Relaxed structures: In0.3125Ga0.6875As0.125Sb0.875/In0.0625Al0.9375As0.5625Sb0.4375 on GaSb(001)

Each layer is strained to the substrate's lattice, and an alloy is one quasirandom cell.

A superlattice of the two layers (Al22As18Ga15In11Sb30), relaxed in r2SCAN:
96
Lattice="8.6394 0 0 0 8.6394 0 0 0 35.8634" pbc="T T T"
Ga 4.356 4.324 0.706
Ga 8.593 4.273 0.679
Ga 4.377 8.63 0.677
In 8.573 0.043 0.763
Sb 2.144 4.327 2.139
Sb 2.275 8.616 2.244
Sb 6.484 4.401 2.303
Sb 6.351 8.531 2.415
In 2.167 2.19 3.884
In 6.473 2.171 3.967
In 2.237 6.43 3.96
Ga 6.392 6.442 4.029
As 4.383 6.386 5.513
Sb 4.288 2.249 5.63
Sb 8.577 6.488 5.582
Sb 0.032 2.122 5.665
Ga 4.325 4.442 7.038
Ga 8.633 4.327 7.106
In 4.244 8.522 7.111
Ga 0.084 8.605 7.202
Sb 6.453 4.341 8.605
Sb 2.182 4.357 8.586
As 2.085 8.613 8.679
Sb 6.554 8.625 8.703
Ga 2.156 2.094 10.066
Ga 2.142 6.555 10.08
Ga 6.463 2.189 10.153
Ga 6.475 6.455 10.176
Sb 0.016 6.408 11.623
Sb 4.285 6.509 11.643
Sb 4.3 2.131 11.666
Sb 0.001 2.246 11.654
Ga 4.302 4.335 13.149
Ga 4.312 8.625 13.23
Ga 0.003 4.365 13.254
In 8.629 8.613 13.285
Sb 2.197 4.353 14.721
Sb 6.424 4.43 14.744
Sb 6.355 8.525 14.873
Sb 2.267 8.616 14.865
In 6.441 2.187 16.391
In 2.205 2.217 16.479
Ga 6.337 6.452 16.5
In 2.313 6.429 16.586
Sb 8.524 6.382 17.998
Sb 8.607 2.252 18.11
Sb 4.362 2.167 18.204
As 4.457 6.469 18.162
Al 4.457 4.418 19.594
Al 4.368 8.541 19.61
Al 8.49 4.353 19.685
In 8.621 8.601 19.674
Sb 2.184 4.348 21.02
As 2.295 8.611 21.026
As 6.439 4.329 21.108
As 6.365 8.625 21.09
Al 2.207 2.042 22.421
Al 6.436 2.124 22.411
Al 6.377 6.507 22.406
Al 2.28 6.598 22.45
As 0 2.084 23.711
As 4.324 2.116 23.774
Sb 0 6.524 23.834
As 4.337 6.529 23.827
Al 4.318 4.307 25.011
Al 0.009 4.159 25.1
Al 4.333 0.024 25.193
Al 8.633 0.132 25.281
As 2.194 0.054 26.577
As 6.451 0.057 26.56
Sb 2.203 4.28 26.587
Sb 6.444 4.28 26.578
Al 6.462 6.617 27.925
Al 2.18 6.598 27.952
Al 6.353 2.036 28.051
Al 2.298 2.054 28.074
Sb 8.63 2.179 29.444
Sb 8.625 6.461 29.449
As 4.341 2.079 29.512
Sb 4.335 6.541 29.515
Al 4.415 4.187 30.844
Al 8.522 4.31 30.997
Al 4.328 0.118 31.055
In 0.004 0.008 31.171
As 6.407 4.278 32.344
Sb 2.211 4.284 32.351
As 6.34 0.042 32.512
As 2.306 0.059 32.534
Al 6.315 6.451 33.665
Al 6.437 2.191 33.8
Al 2.337 6.55 33.77
Al 2.198 2.118 33.926
Sb 8.614 6.415 35.006
As 8.592 2.228 35.119
As 4.367 2.172 35.226
As 4.361 6.466 35.192
